Relaxed structures from a DFT study of Si on Ru's site at the prismatic ⟨a⟩ edge dislocation in Ru (P63/mmc)

They can include metastable forms and reference structures, such as a clean host or a free molecule. Learned potentials proposed many of the starting structures, and made any amorphous part.

The defect in the dipole's cell (Ru647Si), relaxed in PBEsol with the first 422 atoms held:
648
Lattice="36.5623 0 0 1.2785 27.9945 0 0 0 8.4954" pbc="T T T"
Ru 24.765 1.202 0.001
Ru 27.54 1.221 0.001
Ru 21.99 1.262 0.001
Ru 30.333 1.317 0.001
Ru 19.19 1.385 0.001
Ru 33.139 1.44 0.001
Ru 16.396 1.511 0.001
Ru 13.59 1.647 0.001
Ru 35.95 1.571 0.001
Ru 2.203 1.706 0.001
Ru 5.069 1.844 0.001
Ru 10.767 1.772 0.001
Ru 7.897 1.909 0.001
Ru 26.142 3.534 0.001
Ru 20.654 3.629 0.001
Ru 23.401 3.554 0.001
Ru 28.887 3.576 0.001
Ru 17.89 3.741 0.001
Ru 31.65 3.666 0.001
Ru 34.426 3.784 0.001
Ru 0.657 3.914 0.001
Ru 15.121 3.865 0.001
Ru 12.313 3.998 0.001
Ru 3.474 4.056 0.001
Ru 9.509 4.143 0.001
Ru 6.395 4.243 0.001
Ru 22.066 5.915 0.001
Ru 24.777 5.869 0.001
Ru 27.488 5.876 0.001
Ru 30.207 5.932 0.001
Ru 19.352 6 0.001
Ru 32.933 6.026 0.001
Ru 16.627 6.112 0.001
Ru 35.669 6.143 0.001
Ru 13.882 6.231 0.001
Ru 1.887 6.271 0.001
Ru 4.671 6.44 0
Ru 8.126 6.424 0.002
Ru 11.076 6.373 0.001
Ru 20.774 8.295 0.001
Ru 18.115 8.397 0.001
Ru 34.137 8.417 0.001
Ru 15.479 8.521 0.001
Ru 36.764 8.554 0.001
Ru 2.775 8.739 0.001
Ru 12.884 8.674 0.001
Ru 5.314 8.927 0
Ru 10.343 8.872 0.001
Ru 7.816 8.973 0
Ru 16.89 10.828 0.001
Ru 1.378 11.002 0.001
Ru 14.286 10.968 0.001
Ru 11.699 11.111 0
Ru 3.963 11.15 0
Ru 9.12 11.232 0
Ru 6.54 11.268 0
Ru 15.657 13.281 0.001
Ru 2.6 13.446 0.001
Ru 13.059 13.422 0.001
Ru 10.453 13.534 0
Ru 5.211 13.555 0
Ru 7.834 13.588 0
Ru 14.404 15.726 0.001
Ru 3.868 15.844 0.001
Ru 11.784 15.834 0.001
Ru 6.508 15.903 0
Ru 9.151 15.898 0
Ru 15.769 18.034 0.001
Ru 2.503 18.141 0.001
Ru 13.133 18.141 0.001
Ru 5.159 18.216 0.001
Ru 7.822 18.243 0
Ru 10.483 18.217 0.001
Ru 17.189 20.329 0.001
Ru 1.092 20.422 0.001
Ru 14.523 20.439 0.001
Ru 3.776 20.514 0.001
Ru 11.845 20.524 0.001
Ru 6.469 20.566 0.001
Ru 9.158 20.57 0.001
Ru 15.982 22.708 0.001
Ru 2.343 22.786 0.001
Ru 13.249 22.813 0.001
Ru 5.077 22.868 0.001
Ru 7.804 22.904 0.001
Ru 10.526 22.884 0.001
Ru 20.261 24.809 0.001
Ru 17.467 24.945 0.001
Ru 34.643 24.894 0.001
Ru 37.432 25.022 0.001
Ru 3.651 25.136 0.001
Ru 14.694 25.067 0.001
Ru 6.417 25.216 0.001
Ru 9.171 25.229 0.001
Ru 11.925 25.176 0.001
Ru 21.782 27.03 0.001
Ru 30.282 26.962 0.001
Ru 33.114 27.098 0.001
Ru 18.981 27.157 0.001
Ru 35.924 27.229 0.001
Ru 16.175 27.292 0.001
Ru 2.173 27.36 0.001
Ru 13.38 27.418 0.001
Ru 4.981 27.483 0.001
Ru 10.567 27.534 0.001
Ru 7.786 27.562 0.001
Ru 26.152 0.435 2.125
Ru 23.372 0.461 2.125
Ru 28.958 0.516 2.125
Ru 20.559 0.578 2.125
Ru 31.766 0.639 2.125
Ru 17.763 0.703 2.125
Ru 14.957 0.839 2.125
Ru 34.579 0.771 2.125
Ru 0.827 0.902 2.125
Ru 3.659 1.037 2.125
Ru 12.157 0.965 2.125
Ru 6.496 1.134 2.125
Ru 9.307 1.102 2.125
Ru 22.014 2.82 2.125
Ru 24.768 2.768 2.125
Ru 27.522 2.782 2.125
Ru 19.245 2.928 2.125
Ru 30.288 2.863 2.125
Ru 16.472 3.05 2.125
Ru 33.07 2.978 2.125
Ru 35.86 3.106 2.125
Ru 2.108 3.243 2.125
Ru 13.678 3.187 2.125
Ru 10.872 3.315 2.124
Ru 4.968 3.399 2.125
Ru 7.934 3.515 2.124
Ru 23.413 5.112 2.125
Ru 26.134 5.093 2.125
Ru 28.861 5.13 2.125
Ru 20.689 5.183 2.125
Ru 31.595 5.213 2.125
Ru 17.957 5.288 2.125
Ru 34.339 5.323 2.125
Ru 0.541 5.446 2.125
Ru 15.217 5.404 2.125
Ru 12.43 5.527 2.125
Ru 3.346 5.568 2.125
Ru 6.318 5.638 2.125
Ru 9.603 5.611 2.124
Ru 22.092 7.472 2.125
Ru 19.414 7.556 2.125
Ru 16.748 7.666 2.125
Ru 35.508 7.695 2.125
Ru 1.57 7.84 2.125
Ru 14.112 7.795 2.125
Ru 4.108 8.04 2.125
Ru 6.596 8.019 2.122
Ru 11.534 7.96 2.124
Ru 9.025 8.075 2.125
Ru 18.169 9.961 2.125
Ru 15.552 10.085 2.125
Ru 36.681 10.11 2.125
Ru 12.957 10.219 2.124
Ru 2.706 10.267 2.124
Ru 5.28 10.43 2.124
Ru 10.38 10.374 2.124
Ru 7.823 10.495 2.124
Ru 16.926 12.399 2.125
Ru 14.328 12.541 2.125
Ru 1.331 12.571 2.125
Ru 3.927 12.704 2.124
Ru 11.735 12.678 2.124
Ru 6.529 12.803 2.124
Ru 9.135 12.777 2.124
Ru 15.679 14.852 2.125
Ru 2.579 14.997 2.124
Ru 13.073 14.981 2.124
Ru 5.198 15.096 2.124
Ru 7.83 15.126 2.124
Ru 10.457 15.081 2.124
Ru 14.427 17.294 2.125
Ru 3.847 17.399 2.124
Ru 11.796 17.395 2.124
Ru 6.497 17.454 2.124
Ru 9.149 17.451 2.124
Ru 15.822 19.598 2.125
Ru 2.46 19.695 2.125
Ru 13.163 19.7 2.124
Ru 5.136 19.769 2.124
Ru 7.815 19.795 2.124
Ru 10.493 19.772 2.124
Ru 17.312 21.883 2.125
Ru 1.005 21.973 2.125
Ru 14.585 21.995 2.125
Ru 3.73 22.066 2.125
Ru 6.45 22.121 2.124
Ru 9.16 22.127 2.124
Ru 11.872 22.081 2.124
Ru 18.818 24.131 2.125
Ru 36.076 24.216 2.125
Ru 2.289 24.333 2.125
Ru 16.049 24.255 2.125
Ru 5.052 24.422 2.124
Ru 10.537 24.442 2.125
Ru 13.284 24.367 2.125
Ru 7.796 24.463 2.124
Ru 20.35 26.348 2.125
Ru 34.553 26.429 2.125
Ru 17.544 26.485 2.125
Ru 14.748 26.611 2.125
Ru 37.363 26.559 2.125
Ru 3.606 26.682 2.125
Ru 11.949 26.733 2.125
Ru 6.4 26.777 2.125
Ru 9.174 26.795 2.124
Ru 24.765 1.202 4.249
Ru 27.54 1.221 4.249
Ru 21.99 1.262 4.249
Ru 30.333 1.317 4.249
Ru 19.19 1.385 4.249
Ru 33.139 1.44 4.249
Ru 16.396 1.511 4.249
Ru 13.59 1.647 4.249
Ru 35.95 1.571 4.249
Ru 2.203 1.706 4.249
Ru 5.069 1.844 4.248
Ru 10.767 1.772 4.249
Ru 7.897 1.909 4.248
Ru 26.142 3.534 4.249
Ru 20.654 3.629 4.249
Ru 23.401 3.554 4.249
Ru 28.887 3.576 4.249
Ru 17.89 3.741 4.249
Ru 31.65 3.666 4.249
Ru 34.426 3.784 4.249
Ru 0.657 3.914 4.249
Ru 15.121 3.864 4.249
Ru 12.313 3.998 4.249
Ru 3.474 4.056 4.248
Ru 9.509 4.143 4.249
Ru 6.395 4.243 4.249
Ru 22.066 5.915 4.249
Ru 24.777 5.869 4.249
Ru 27.488 5.876 4.249
Ru 30.207 5.932 4.249
Ru 19.352 6 4.249
Ru 32.933 6.026 4.249
Ru 16.627 6.112 4.249
Ru 35.669 6.143 4.249
Ru 13.882 6.231 4.248
Ru 1.887 6.271 4.248
Ru 4.671 6.439 4.248
Ru 8.126 6.424 4.25
Ru 11.076 6.373 4.249
Ru 20.774 8.295 4.249
Ru 18.115 8.397 4.249
Ru 34.137 8.417 4.249
Ru 15.479 8.521 4.249
Ru 36.764 8.554 4.249
Ru 2.775 8.739 4.248
Ru 12.884 8.674 4.248
Ru 5.314 8.927 4.248
Ru 10.343 8.872 4.249
Ru 7.816 8.973 4.247
Ru 16.89 10.828 4.249
Ru 1.378 11.002 4.248
Ru 14.286 10.968 4.249
Ru 11.699 11.111 4.248
Ru 3.963 11.15 4.248
Ru 9.12 11.232 4.248
Ru 6.54 11.268 4.248
Ru 15.657 13.281 4.249
Ru 2.6 13.446 4.248
Ru 13.059 13.422 4.248
Ru 10.453 13.534 4.248
Ru 5.211 13.555 4.248
Ru 7.834 13.588 4.248
Ru 14.404 15.726 4.248
Ru 3.868 15.844 4.248
Ru 11.784 15.834 4.248
Ru 6.508 15.903 4.248
Ru 9.151 15.898 4.248
Ru 15.769 18.034 4.249
Ru 2.503 18.141 4.248
Ru 13.133 18.141 4.248
Ru 5.159 18.216 4.248
Ru 7.822 18.243 4.248
Ru 10.483 18.217 4.248
Ru 17.189 20.329 4.249
Ru 1.092 20.422 4.249
Ru 14.523 20.439 4.248
Ru 3.776 20.514 4.248
Ru 11.845 20.524 4.248
Ru 6.469 20.566 4.248
Ru 9.158 20.57 4.248
Ru 15.982 22.708 4.249
Ru 2.343 22.786 4.249
Ru 13.249 22.813 4.248
Ru 5.077 22.868 4.248
Ru 7.804 22.904 4.248
Ru 10.526 22.884 4.248
Ru 20.261 24.809 4.249
Ru 17.467 24.945 4.249
Ru 34.643 24.894 4.249
Ru 37.432 25.022 4.249
Ru 3.651 25.136 4.249
Ru 14.694 25.067 4.249
Ru 6.417 25.216 4.248
Ru 9.171 25.229 4.248
Ru 11.925 25.176 4.248
Ru 21.782 27.03 4.249
Ru 30.282 26.962 4.249
Ru 33.114 27.098 4.249
Ru 18.981 27.157 4.249
Ru 35.924 27.229 4.249
Ru 16.175 27.292 4.249
Ru 2.173 27.36 4.249
Ru 13.38 27.418 4.249
Ru 4.981 27.483 4.249
Ru 10.567 27.534 4.248
Ru 7.786 27.562 4.248
Ru 26.152 0.435 6.373
Ru 23.372 0.461 6.373
Ru 28.958 0.516 6.373
Ru 20.559 0.578 6.373
Ru 31.766 0.639 6.373
Ru 17.763 0.703 6.373
Ru 14.957 0.839 6.372
Ru 34.579 0.771 6.373
Ru 0.827 0.902 6.372
Ru 3.659 1.037 6.372
Ru 12.157 0.965 6.373
Ru 6.496 1.134 6.372
Ru 9.307 1.102 6.372
Ru 22.014 2.82 6.373
Ru 24.768 2.768 6.373
Ru 27.522 2.782 6.373
Ru 19.245 2.928 6.373
Ru 30.288 2.863 6.373
Ru 16.472 3.05 6.373
Ru 33.07 2.978 6.373
Ru 35.86 3.106 6.372
Ru 2.108 3.243 6.372
Ru 13.678 3.187 6.373
Ru 10.872 3.315 6.372
Ru 4.968 3.399 6.372
Ru 7.934 3.515 6.372
Ru 23.413 5.112 6.373
Ru 26.134 5.093 6.373
Ru 28.861 5.13 6.373
Ru 20.689 5.183 6.373
Ru 31.595 5.213 6.373
Ru 17.957 5.288 6.373
Ru 34.339 5.323 6.372
Ru 0.541 5.446 6.372
Ru 15.217 5.404 6.373
Ru 12.43 5.527 6.373
Ru 3.346 5.568 6.373
Ru 6.318 5.638 6.373
Ru 9.602 5.611 6.372
Ru 22.092 7.472 6.373
Ru 19.414 7.556 6.373
Ru 16.748 7.666 6.373
Ru 35.508 7.695 6.373
Ru 1.57 7.84 6.373
Ru 14.112 7.795 6.372
Ru 4.108 8.04 6.372
Ru 6.596 8.019 6.37
Ru 11.534 7.96 6.372
Ru 9.025 8.075 6.372
Ru 18.169 9.961 6.373
Ru 15.552 10.085 6.372
Ru 36.681 10.11 6.372
Ru 12.957 10.219 6.372
Ru 2.706 10.267 6.372
Ru 5.28 10.43 6.371
Ru 10.38 10.374 6.372
Ru 7.823 10.495 6.371
Ru 16.926 12.399 6.372
Ru 14.328 12.541 6.372
Ru 1.331 12.571 6.372
Ru 3.927 12.704 6.372
Ru 11.735 12.678 6.372
Ru 6.529 12.803 6.371
Ru 9.135 12.777 6.371
Ru 15.679 14.852 6.372
Ru 2.579 14.997 6.372
Ru 13.073 14.981 6.372
Ru 5.198 15.096 6.371
Ru 7.83 15.126 6.372
Ru 10.457 15.081 6.371
Ru 14.427 17.294 6.372
Ru 3.847 17.399 6.372
Ru 11.796 17.395 6.372
Ru 6.497 17.454 6.372
Ru 9.149 17.451 6.372
Ru 15.822 19.598 6.372
Ru 2.46 19.695 6.372
Ru 13.163 19.7 6.372
Ru 5.136 19.769 6.372
Ru 7.815 19.795 6.372
Ru 10.493 19.772 6.372
Ru 17.312 21.883 6.372
Ru 1.005 21.973 6.372
Ru 14.585 21.995 6.372
Ru 3.73 22.066 6.372
Ru 6.45 22.121 6.372
Ru 9.16 22.127 6.372
Ru 11.872 22.081 6.372
Ru 18.818 24.131 6.372
Ru 36.076 24.216 6.373
Ru 2.289 24.333 6.372
Ru 16.049 24.255 6.372
Ru 5.052 24.422 6.372
Ru 10.537 24.442 6.372
Ru 13.284 24.367 6.372
Ru 7.796 24.463 6.372
Ru 20.35 26.348 6.372
Ru 34.553 26.429 6.373
Ru 17.544 26.485 6.372
Ru 14.748 26.611 6.372
Ru 37.363 26.559 6.372
Ru 3.606 26.682 6.372
Ru 11.949 26.733 6.372
Ru 6.4 26.777 6.372
Ru 9.174 26.795 6.372
Ru 23.445 8.226 0.002
Ru 26.122 8.2 0.001
Ru 28.802 8.227 0.001
Ru 31.477 8.305 0.002
Ru 24.787 10.545 0.003
Ru 27.44 10.542 0.001
Ru 22.143 10.602 0.001
Ru 30.09 10.599 0.003
Ru 19.51 10.704 0.002
Ru 32.725 10.704 0.001
Ru 35.343 10.842 0.001
Ru 23.48 12.916 0.001
Ru 26.106 12.867 0.001
Ru 28.74 12.899 0.002
Ru 20.865 13.018 0.002
Ru 31.357 13.002 0.002
Ru 18.258 13.145 0.002
Ru 33.964 13.14 0.002
Ru 36.562 13.297 0.001
Ru 22.206 15.32 0.001
Ru 32.604 15.428 0.001
Ru 19.613 15.457 0.001
Ru 17.012 15.597 0.002
Ru 35.198 15.59 0.001
Ru 1.245 15.732 0.001
Ru 23.57 17.625 0.007
Ru 31.226 17.729 0.007
Ru 20.99 17.777 0.003
Ru 18.392 17.91 0.003
Ru 33.813 17.887 0.003
Ru 36.427 18.024 0.002
Ru 24.928 19.912 0.034
Ru 29.831 19.956 0.017
Ru 19.831 20.2 0.002
Ru 32.366 20.158 -0.001
Ru 34.991 20.303 0.002
Ru 24.322 22.379 0.005
Ru 27.597 22.364 0.014
Ru 30.592 22.427 0.002
Ru 21.504 22.469 0.001
Ru 18.721 22.59 0.001
Ru 33.397 22.553 0.001
Ru 36.161 22.676 0.001
Ru 25.992 24.485 0
Ru 28.967 24.592 0.002
Ru 23.067 24.682 0.001
Ru 31.828 24.754 0.001
Ru 24.631 26.895 0.001
Ru 27.442 26.861 0.001
Ru 24.78 7.428 2.125
Ru 27.47 7.431 2.125
Ru 30.161 7.485 2.125
Ru 32.847 7.576 2.125
Ru 23.454 9.782 2.125
Ru 26.115 9.752 2.125
Ru 28.778 9.779 2.125
Ru 20.804 9.856 2.125
Ru 31.432 9.861 2.125
Ru 34.068 9.975 2.125
Ru 24.794 12.11 2.125
Ru 27.43 12.092 2.125
Ru 22.155 12.163 2.125
Ru 30.061 12.165 2.125
Ru 19.535 12.272 2.125
Ru 32.689 12.266 2.125
Ru 35.297 12.41 2.125
Ru 26.093 14.402 2.125
Ru 28.732 14.444 2.126
Ru 23.489 14.472 2.125
Ru 20.88 14.578 2.125
Ru 31.331 14.562 2.125
Ru 18.283 14.717 2.125
Ru 33.935 14.703 2.125
Ru 36.532 14.86 2.125
Si 27.404 16.666 2.126
Ru 24.86 16.756 2.125
Ru 29.934 16.841 2.126
Ru 22.267 16.886 2.125
Ru 19.663 17.03 2.125
Ru 32.537 16.994 2.125
Ru 17.05 17.168 2.125
Ru 35.148 17.156 2.125
Ru 1.211 17.294 2.125
Ru 26.19 19.032 2.127
Ru 23.616 19.127 2.125
Ru 28.587 19.099 2.125
Ru 21.071 19.329 2.125
Ru 31.157 19.257 2.125
Ru 33.728 19.447 2.125
Ru 18.465 19.474 2.125
Ru 36.36 19.582 2.125
Ru 22.853 21.626 2.125
Ru 25.759 21.554 2.122
Ru 29.273 21.554 2.126
Ru 32.056 21.726 2.125
Ru 20.052 21.764 2.125
Ru 34.831 21.856 2.125
Ru 27.523 23.757 2.125
Ru 24.425 23.865 2.125
Ru 30.466 23.944 2.125
Ru 21.626 23.998 2.125
Ru 33.28 24.085 2.125
Ru 26.041 26.088 2.125
Ru 23.169 26.226 2.125
Ru 28.868 26.151 2.125
Ru 31.737 26.294 2.125
Ru 23.445 8.226 4.249
Ru 26.122 8.2 4.25
Ru 28.802 8.227 4.249
Ru 31.477 8.305 4.248
Ru 24.787 10.545 4.248
Ru 27.44 10.542 4.249
Ru 22.143 10.602 4.249
Ru 30.09 10.599 4.248
Ru 19.51 10.704 4.249
Ru 32.725 10.704 4.249
Ru 35.343 10.842 4.248
Ru 23.48 12.916 4.249
Ru 26.106 12.867 4.25
Ru 28.739 12.899 4.249
Ru 20.865 13.018 4.249
Ru 31.356 13.002 4.249
Ru 18.258 13.145 4.249
Ru 33.964 13.14 4.248
Ru 36.562 13.297 4.248
Ru 32.604 15.428 4.249
Ru 19.613 15.457 4.25
Ru 17.013 15.597 4.248
Ru 35.198 15.59 4.25
Ru 1.245 15.732 4.248
Ru 23.57 17.625 4.243
Ru 31.226 17.729 4.243
Ru 20.99 17.777 4.248
Ru 18.392 17.91 4.248
Ru 33.813 17.887 4.247
Ru 36.427 18.024 4.248
Ru 24.928 19.913 4.217
Ru 29.831 19.956 4.233
Ru 19.831 20.2 4.248
Ru 34.991 20.303 4.248
Ru 24.324 22.379 4.246
Ru 27.598 22.363 4.237
Ru 30.592 22.427 4.247
Ru 21.505 22.469 4.249
Ru 18.721 22.59 4.249
Ru 33.397 22.553 4.25
Ru 36.161 22.676 4.249
Ru 28.967 24.592 4.249
Ru 31.828 24.754 4.249
Ru 24.63 26.895 4.249
Ru 27.443 26.862 4.25
Ru 24.807 15.22 4.256
Ru 27.406 15.192 4.268
Ru 22.206 15.321 4.25
Ru 30.007 15.293 4.254
Ru 26.135 17.497 4.262
Ru 28.644 17.567 4.262
Ru 22.417 20.041 4.252
Ru 27.353 19.991 4.344
Ru 32.366 20.158 4.25
Ru 25.993 24.485 4.251
Ru 23.067 24.682 4.25
Ru 24.779 7.426 6.373
Ru 27.47 7.431 6.373
Ru 30.162 7.484 6.373
Ru 32.846 7.576 6.373
Ru 23.453 9.78 6.373
Ru 26.115 9.754 6.373
Ru 28.779 9.781 6.373
Ru 20.803 9.855 6.373
Ru 31.433 9.858 6.373
Ru 34.07 9.973 6.373
Ru 24.785 12.096 6.373
Ru 27.43 12.091 6.373
Ru 22.153 12.163 6.373
Ru 30.07 12.151 6.373
Ru 19.534 12.271 6.373
Ru 32.691 12.267 6.373
Ru 35.299 12.408 6.372
Ru 26.099 14.402 6.373
Ru 28.734 14.436 6.373
Ru 23.486 14.462 6.373
Ru 20.88 14.576 6.373
Ru 31.336 14.551 6.373
Ru 18.281 14.716 6.373
Ru 33.936 14.702 6.373
Ru 36.535 14.859 6.373
Ru 27.401 16.722 6.373
Ru 24.818 16.759 6.373
Ru 29.979 16.839 6.373
Ru 22.245 16.889 6.373
Ru 19.656 17.03 6.373
Ru 32.558 16.995 6.373
Ru 17.049 17.168 6.373
Ru 35.154 17.157 6.373
Ru 1.211 17.294 6.372
Ru 26.113 19.008 6.373
Ru 23.606 19.129 6.373
Ru 28.643 19.052 6.373
Ru 21.061 19.322 6.373
Ru 31.166 19.254 6.373
Ru 33.736 19.442 6.373
Ru 18.463 19.474 6.373
Ru 36.362 19.582 6.373
Ru 29.255 21.548 6.374
Ru 22.859 21.625 6.372
Ru 25.788 21.554 6.374
Ru 32.049 21.724 6.373
Ru 20.055 21.764 6.373
Ru 34.83 21.855 6.373
Ru 27.529 23.746 6.373
Ru 24.427 23.85 6.372
Ru 30.462 23.936 6.373
Ru 21.626 23.998 6.372
Ru 33.28 24.085 6.373
Ru 26.039 26.087 6.373
Ru 28.871 26.149 6.373
Ru 23.171 26.225 6.373
Ru 31.735 26.291 6.373
Ru 27.353 19.992 8.402
Ru 24.807 15.22 8.49
Ru 27.406 15.193 8.478
Ru 30.006 15.293 8.492
Ru 26.135 17.497 8.486
Ru 28.644 17.567 8.484
Ru 22.418 20.041 8.494
